Relaxed surfaces of Sr2GeN2 (Cmce)

Miller indices refer to the conventional cell with roughly a = 5.4 Å, b = 11.4 Å, c = 12.2 Å. A slab's termination, or an adsorbate's site, needn't be the most stable one. Unless it was free, the lattice is the bulk crystal's, which may come from another functional.

A (100) slab (16 Ge, 32 N and 32 Sr atoms), relaxed in r2SCAN+rVV10:
80
Lattice="11.3233 0 0 0 12.142 0 0 0 23.4933" pbc="T T F"
Ge 2.732 2.057 7.573
Ge 8.394 4.014 7.573
Ge 2.929 8.128 7.573
Ge 8.591 10.085 7.573
Sr 9.746 0.768 7.719
Sr 6.159 1.754 7.713
Sr 0.497 4.317 7.713
Sr 4.084 5.303 7.719
Sr 7.239 6.84 7.719
Sr 10.826 7.825 7.713
Sr 5.165 10.388 7.713
Sr 1.578 11.374 7.719
N 3.833 0.582 7.754
N 0.923 1.677 7.832
N 6.584 4.394 7.832
N 9.495 5.489 7.754
N 1.829 6.653 7.754
N 4.739 7.748 7.832
N 10.401 10.465 7.832
N 7.49 11.56 7.754
Sr 4.015 0.687 10.379
N 9.51 0.745 10.406
Sr 0.555 1.714 10.419
N 6.563 1.736 10.372
Ge 8.385 2.207 10.412
Ge 2.723 3.864 10.412
N 0.901 4.335 10.372
Sr 6.216 4.357 10.419
N 3.849 5.326 10.406
Sr 9.676 5.384 10.379
Sr 1.647 6.758 10.379
N 7.475 6.816 10.406
Sr 5.107 7.785 10.419
N 10.422 7.807 10.372
Ge 8.6 8.278 10.412
Ge 2.939 9.935 10.412
N 4.761 10.406 10.372
Sr 10.769 10.428 10.419
N 1.813 11.397 10.406
Sr 7.308 11.455 10.379
N 3.849 0.745 13.087
Sr 9.676 0.687 13.115
N 0.901 1.736 13.121
Sr 6.216 1.714 13.074
Ge 2.723 2.207 13.081
Ge 8.385 3.864 13.081
N 6.563 4.335 13.121
Sr 0.555 4.357 13.074
N 9.51 5.326 13.087
Sr 4.015 5.384 13.115
N 1.813 6.816 13.087
Sr 7.308 6.758 13.115
N 4.761 7.807 13.121
Sr 10.769 7.785 13.074
Ge 2.939 8.278 13.081
Ge 8.6 9.935 13.081
Sr 5.107 10.428 13.074
N 10.422 10.406 13.121
N 7.475 11.397 13.087
Sr 1.647 11.455 13.115
N 9.495 0.582 15.739
N 6.584 1.677 15.661
N 0.923 4.394 15.661
N 3.833 5.489 15.739
N 7.49 6.653 15.739
N 10.401 7.748 15.661
N 4.739 10.465 15.661
N 1.829 11.56 15.739
Sr 4.084 0.768 15.774
Sr 0.497 1.754 15.78
Sr 6.159 4.317 15.78
Sr 9.746 5.303 15.774
Sr 1.578 6.84 15.774
Sr 5.165 7.825 15.78
Sr 10.826 10.388 15.78
Sr 7.239 11.374 15.774
Ge 8.394 2.057 15.92
Ge 2.732 4.014 15.92
Ge 8.591 8.128 15.92
Ge 2.929 10.085 15.92

A (010) slab (8 Ge, 16 N and 16 Sr atoms), relaxed in r2SCAN+rVV10:
40
Lattice="5.3955 0 0 0 12.142 0 0 0 25.6287" pbc="T T F"
Sr 2.698 7.738 7.75
Sr 0 10.475 7.75
N 0 7.887 8.105
N 2.698 10.326 8.105
Sr 2.698 0.614 8.778
Sr 0 5.457 8.778
N 0 0.613 8.984
N 2.698 5.458 8.984
Ge 0 8.299 9.933
Ge 2.698 9.914 9.933
Ge 0 2.133 10.032
Ge 2.698 3.938 10.032
N 0 6.792 11.007
N 2.698 11.421 11.007
Sr 2.698 6.8 11.232
Sr 0 11.413 11.232
N 0 1.726 11.881
N 2.698 4.345 11.881
Sr 2.698 1.736 12.228
Sr 0 4.335 12.228
Sr 0 7.807 13.401
Sr 2.698 10.407 13.401
N 2.698 7.797 13.748
N 0 10.416 13.748
Sr 0 0.729 14.397
Sr 2.698 5.342 14.397
N 2.698 0.721 14.622
N 0 5.35 14.622
Ge 2.698 8.204 15.597
Ge 0 10.009 15.597
Ge 2.698 2.228 15.695
Ge 0 3.843 15.695
N 2.698 6.684 16.645
N 0 11.529 16.645
Sr 0 6.685 16.85
Sr 2.698 11.528 16.85
N 2.698 1.816 17.524
N 0 4.255 17.524
Sr 0 1.667 17.879
Sr 2.698 4.404 17.879

A (001) slab (4 Ge, 8 N and 8 Sr atoms), relaxed in r2SCAN+rVV10:
20
Lattice="5.3955 0 0 2.6978 5.6616 0 0 0 25.8363" pbc="T T F"
Ge 5.396 2.672 7.687
Sr 2.698 0.505 8.072
N 5.396 0.908 8.256
N 5.396 3.872 9.149
Sr 2.698 4.061 9.174
Sr 5.396 1.665 10.607
N 2.698 1.815 10.555
N 2.698 4.75 11.597
Sr 5.396 5.133 11.609
Ge 2.698 2.927 12.043
Ge 5.396 2.927 13.793
N 5.396 4.75 14.239
Sr 2.698 5.133 14.227
Sr 2.698 1.665 15.229
N 5.396 1.815 15.282
N 2.698 3.872 16.687
Sr 5.396 4.061 16.663
N 2.698 0.908 17.581
Sr 5.396 0.505 17.765
Ge 2.698 2.672 18.15
